Relaxed structures from a DFT study of interstitial N at the 1/2⟨111⟩ edge dislocation in Fe (Im-3m)

They can include metastable forms and reference structures, such as a clean host or a free molecule. Learned potentials proposed many of the starting structures, and made any amorphous part.

The defect in the perfect supercell (Fe216N, net moment 483.6 μB), relaxed in RPBE with the first 30 atoms held:
217
Lattice="19.8285 0 0 9.9143 18.2137 3.5052 0 0 7.0104" pbc="T T T"
Fe 11.567 2.024 1.168
Fe 11.567 6.071 1.168
Fe 10.74 8.095 2.337
Fe 15.698 12.142 2.337
Fe 25.612 12.142 2.337
Fe 9.914 10.119 3.505
Fe 12.393 10.119 3.505
Fe 19.829 14.166 3.505
Fe 22.307 14.166 3.505
Fe 11.567 0 4.674
Fe 11.567 4.048 4.674
Fe 11.567 8.095 4.674
Fe 6.61 12.142 4.674
Fe 16.524 12.142 4.674
Fe 21.481 16.19 4.674
Fe 10.74 10.119 5.842
Fe 13.219 10.119 5.842
Fe 20.655 14.166 5.842
Fe 23.133 14.166 5.842
Fe 12.393 8.095 7.01
Fe 7.436 12.142 7.01
Fe 17.35 12.142 7.01
Fe 22.307 16.19 7.01
Fe 9.088 10.119 8.179
Fe 11.567 10.119 8.179
Fe 14.045 10.119 8.179
Fe 19.002 14.166 8.179
Fe 21.481 14.166 8.179
Fe 23.96 14.166 8.179
Fe 20.655 16.19 9.347
Fe 4.952 0 0.001
Fe 7.436 -0.001 0.005
Fe 9.913 -0.002 0.002
Fe 1.647 2.037 1.126
Fe 16.497 2.015 1.144
Fe 18.964 1.996 1.128
Fe 4.153 2.034 1.192
Fe 6.625 2.027 1.183
Fe 9.096 2.023 1.175
Fe 14.032 2.022 1.159
Fe 4.174 6.122 1.213
Fe 6.639 6.088 1.19
Fe 9.103 6.076 1.178
Fe 19.012 6.07 1.168
Fe 21.49 6.138 1.219
Fe 5.784 0 2.341
Fe 8.263 -0.001 2.342
Fe 10.738 -0.001 2.338
Fe 10.747 4.048 2.341
Fe 13.217 4.049 2.333
Fe 15.69 4.046 2.324
Fe 18.173 4.042 2.314
Fe 8.272 8.101 2.345
Fe 13.219 8.096 2.336
Fe 15.697 8.095 2.335
Fe 18.174 8.101 2.342
Fe 18.174 12.146 2.339
Fe 20.652 12.151 2.341
Fe 23.133 12.151 2.34
Fe 3.343 4.073 2.413
Fe 5.814 4.062 2.371
Fe 8.281 4.051 2.352
Fe 20.667 4.065 2.367
Fe 5.799 8.115 2.352
Fe 20.651 8.125 2.359
Fe 23.141 8.126 2.359
Fe 19.79 1.998 3.43
Fe 2.467 2.006 3.475
Fe 4.961 2.029 3.528
Fe 7.444 2.025 3.518
Fe 9.917 2.023 3.51
Fe 12.387 2.024 3.501
Fe 14.853 2.02 3.49
Fe 17.32 2.008 3.471
Fe 4.984 6.099 3.536
Fe 7.456 6.082 3.522
Fe 9.925 6.074 3.511
Fe 12.395 6.072 3.504
Fe 14.87 6.072 3.5
Fe 17.35 6.071 3.501
Fe 19.83 6.084 3.522
Fe 22.321 6.093 3.548
Fe 7.441 10.124 3.509
Fe 14.872 10.117 3.504
Fe 17.348 10.123 3.508
Fe 19.825 10.133 3.515
Fe 22.308 10.139 3.515
Fe 24.791 10.135 3.511
Fe 9.91 14.145 3.497
Fe 12.394 14.15 3.495
Fe 14.873 14.16 3.501
Fe 17.35 14.166 3.505
Fe 24.781 14.162 3.503
Fe 27.257 14.152 3.5
Fe 4.121 0.001 4.674
Fe 6.607 0.001 4.68
Fe 9.088 -0.001 4.677
Fe 9.102 4.049 4.683
Fe 14.038 4.048 4.667
Fe 16.508 4.044 4.659
Fe 18.98 4.037 4.651
Fe 21.487 4.034 4.717
Fe 4.17 4.075 4.714
Fe 6.637 4.056 4.698
Fe 6.625 8.111 4.685
Fe 9.097 8.1 4.679
Fe 14.045 8.096 4.672
Fe 16.524 8.096 4.673
Fe 19.002 8.106 4.683
Fe 21.488 8.124 4.689
Fe 23.977 8.131 4.685
Fe 9.088 12.135 4.671
Fe 11.569 12.134 4.669
Fe 14.048 12.136 4.67
Fe 19 12.149 4.678
Fe 23.959 12.149 4.676
Fe 21.479 12.151 4.678
Fe 9.071 16.153 4.662
Fe 11.56 16.161 4.658
Fe 14.046 16.179 4.665
Fe 16.524 16.189 4.674
Fe 19.003 16.189 4.675
Fe 23.951 16.185 4.668
Fe 26.422 16.173 4.663
Fe 20.465 1.794 5.694
Fe 10.74 2.023 5.844
Fe 13.207 2.023 5.836
Fe 15.664 2.018 5.824
Fe 18.103 1.995 5.805
Fe 10.749 6.073 5.845
Fe 13.221 6.073 5.84
Fe 15.698 6.072 5.837
Fe 18.182 6.071 5.841
Fe 5.79 10.133 5.847
Fe 8.266 10.122 5.844
Fe 15.697 10.118 5.842
Fe 18.175 10.125 5.847
Fe 8.257 14.15 5.836
Fe 10.74 14.145 5.832
Fe 13.223 14.151 5.832
Fe 15.7 14.162 5.839
Fe 18.176 14.168 5.843
Fe 25.607 14.16 5.839
Fe 10.727 18.191 5.799
Fe 13.218 18.201 5.825
Fe 23.123 18.211 5.836
Fe 25.591 18.202 5.825
Fe 28.064 18.186 5.812
Fe 3.276 2.041 5.856
Fe 5.781 2.03 5.86
Fe 8.268 2.023 5.851
Fe 3.348 6.143 5.86
Fe 5.818 6.098 5.866
Fe 8.283 6.079 5.854
Fe 20.669 6.106 5.862
Fe 20.654 10.135 5.852
Fe 23.137 10.14 5.851
N 1.653 3.035 6.427
Fe 12.385 -0.002 7.008
Fe 9.927 4.048 7.017
Fe 12.394 4.049 7.008
Fe 14.865 4.048 7.001
Fe 17.353 4.042 6.993
Fe 19.858 4.03 6.997
Fe 5.031 4.076 7.047
Fe 7.469 4.053 7.028
Fe 4.975 8.124 7.026
Fe 7.45 8.106 7.02
Fe 9.921 8.098 7.014
Fe 14.872 8.096 7.009
Fe 17.35 8.098 7.012
Fe 19.828 8.115 7.025
Fe 22.318 8.133 7.031
Fe 9.915 12.134 7.007
Fe 12.395 12.134 7.006
Fe 14.874 12.138 7.008
Fe 19.827 12.149 7.015
Fe 24.786 12.148 7.012
Fe 22.307 12.151 7.015
Fe 9.906 16.159 6.988
Fe 12.397 16.16 6.988
Fe 14.873 16.183 7.005
Fe 17.35 16.19 7.012
Fe 19.829 16.189 7.012
Fe 24.776 16.183 7.003
Fe 27.249 16.169 6.996
Fe 2.669 4.277 7.159
Fe 11.558 18.147 8.128
Fe 28.874 18.162 8.135
Fe 14.045 6.073 8.175
Fe 16.526 6.07 8.173
Fe 6.615 10.127 8.183
Fe 16.523 10.12 8.18
Fe 18.999 10.129 8.186
Fe 21.48 10.138 8.19
Fe 23.964 10.137 8.188
Fe 9.084 14.148 8.17
Fe 11.568 14.146 8.167
Fe 14.049 14.155 8.171
Fe 16.525 14.165 8.178
Fe 26.433 14.157 8.174
Fe 23.945 18.209 8.169
Fe 26.409 18.197 8.158
Fe 8.262 12.137 9.345
Fe 10.741 12.133 9.343
Fe 13.221 12.136 9.343
Fe 10.73 16.152 9.327
Fe 13.22 16.17 9.332
Fe 15.698 16.187 9.346
Fe 18.176 16.189 9.349
Fe 23.126 16.187 9.344
Fe 25.598 16.178 9.338
Fe 28.073 16.161 9.332
Fe 29.7 18.141 10.498
Fe 12.379 18.178 10.496
Fe 24.765 18.206 10.503
Fe 27.23 18.186 10.492
